Relaxed structures: Nb(110) on Ta-ended Ta2N(10−11) (ε-Fe2N structure)

The metal film is strained to fit the substrate, and the learned potential PET-MAD placed it. DFT then relaxed the substrate's upper half and the film's two nearest planes, with the rest of the film rigid.

The substrate's slab alone (27 N and 54 Ta atoms), relaxed in r2SCAN+rVV10:
81
Lattice="5.2859 4.9132 0 -11.0782 9.8264 0 0 0 29.037" pbc="T T F"
N -6.467 6.242 5.5
N 0.75 6.242 5.5
N -8.397 11.155 5.5
Ta -4.422 5.923 5.64
Ta 2.795 5.923 5.64
Ta -6.352 10.836 5.64
Ta 0.628 1.229 5.957
N -2.792 4.616 6.042
N 4.425 4.616 6.042
Ta -1.303 6.143 5.957
N -4.723 9.529 6.042
Ta -3.233 11.056 5.957
Ta 2.87 3.144 6.505
Ta -6.277 8.058 6.505
Ta 0.939 8.058 6.505
N 0.734 3.155 6.614
N -8.413 8.068 6.614
N -1.196 8.068 6.614
Ta -1.4 3.26 6.89
Ta -3.331 8.173 6.89
Ta -5.261 13.086 6.89
Ta 0.833 5.086 7.452
Ta -8.315 9.999 7.452
Ta -1.098 9.999 7.452
Ta -3.265 5.369 8.083
Ta 3.951 5.369 8.083
Ta -5.196 10.282 8.083
Ta 0.946 2.275 8.646
Ta -0.985 7.189 8.646
Ta -2.916 12.102 8.646
N -1.193 2.412 8.883
N -3.124 7.325 8.883
N -5.054 12.238 8.883
Ta -5.249 7.405 9.107
Ta 1.968 7.405 9.107
Ta -7.18 12.318 9.107
N 0.506 5.871 9.438
N -8.641 10.784 9.438
N -1.424 10.784 9.438
Ta -0.965 4.348 9.728
Ta -10.112 9.261 9.728
Ta -2.895 9.261 9.728
N -3.102 4.453 9.996
N 4.115 4.453 9.996
N -5.033 9.366 9.996
Ta 1.961 4.552 10.254
Ta -7.187 9.465 10.254
Ta 0.03 9.465 10.254
Ta -0.971 1.519 10.885
Ta -2.902 6.432 10.885
Ta -4.832 11.345 10.885
Ta -7.156 6.652 11.349
Ta 0.061 6.652 11.349
Ta -9.087 11.566 11.349
Ta -2.892 3.59 11.917
Ta -4.823 8.503 11.917
Ta -6.754 13.416 11.917
N 2.179 3.701 12.209
N -6.969 8.614 12.209
N 0.248 8.614 12.209
Ta 0.037 3.816 12.583
Ta -9.111 8.729 12.583
Ta -1.894 8.729 12.583
N -1.418 2.256 12.878
N -3.349 7.17 12.878
N -5.28 12.083 12.878
Ta -4.84 5.694 13.056
Ta 2.377 5.694 13.056
Ta -6.771 10.607 13.056
N 0.281 5.758 13.413
N -8.866 10.671 13.413
N -1.649 10.671 13.413
Ta 0.149 0.963 13.546
Ta -1.782 5.876 13.546
Ta -3.713 10.789 13.546
Ta 2.456 2.78 14.043
Ta -6.691 7.693 14.043
Ta 0.525 7.693 14.043
Ta -2.147 3.291 14.545
Ta -4.078 8.204 14.545
Ta -6.009 13.117 14.545

The strained film alone (56 Nb atoms), relaxed in r2SCAN+rVV10:
56
Lattice="5.2859 4.9132 0 -11.0782 9.8264 0 0 0 29.037" pbc="T T F"
Nb 0.148 0.48 16.767
Nb 0.076 3.288 16.767
Nb 2.755 4.341 16.767
Nb -2.675 5.042 16.767
Nb 0.004 6.095 16.767
Nb -5.427 6.797 16.767
Nb 2.683 7.148 16.767
Nb -2.748 7.85 16.767
Nb -8.178 8.552 16.767
Nb -0.069 8.903 16.767
Nb -5.499 9.605 16.767
Nb -2.82 10.658 16.767
Nb -8.251 11.359 16.767
Nb -5.572 12.412 16.767
Nb -1.228 1.359 19.018
Nb 1.452 2.412 19.018
Nb -1.3 4.166 19.018
Nb 1.379 5.219 19.018
Nb -4.051 5.921 19.018
Nb -1.372 6.974 19.018
Nb -6.803 7.676 19.018
Nb 1.307 8.027 19.018
Nb -4.124 8.729 19.018
Nb -9.554 9.431 19.018
Nb -1.445 9.781 19.018
Nb -6.875 10.483 19.018
Nb -4.196 11.536 19.018
Nb -6.947 13.291 19.018
Nb 0.149 0.483 21.357
Nb 0.076 3.291 21.357
Nb 2.755 4.343 21.357
Nb -2.675 5.045 21.357
Nb 0.004 6.098 21.357
Nb -5.427 6.8 21.357
Nb 2.683 7.151 21.357
Nb -2.748 7.853 21.357
Nb -8.178 8.555 21.357
Nb -0.068 8.906 21.357
Nb -5.499 9.607 21.357
Nb -2.82 10.66 21.357
Nb -8.251 11.362 21.357
Nb -5.571 12.415 21.357
Nb -1.227 1.36 23.687
Nb 1.452 2.413 23.687
Nb -1.3 4.168 23.687
Nb 1.38 5.221 23.687
Nb -4.051 5.923 23.687
Nb -1.372 6.976 23.687
Nb -6.802 7.677 23.687
Nb 1.307 8.028 23.687
Nb -4.123 8.73 23.687
Nb -9.554 9.432 23.687
Nb -1.444 9.783 23.687
Nb -6.875 10.485 23.687
Nb -4.196 11.538 23.687
Nb -6.947 13.292 23.687
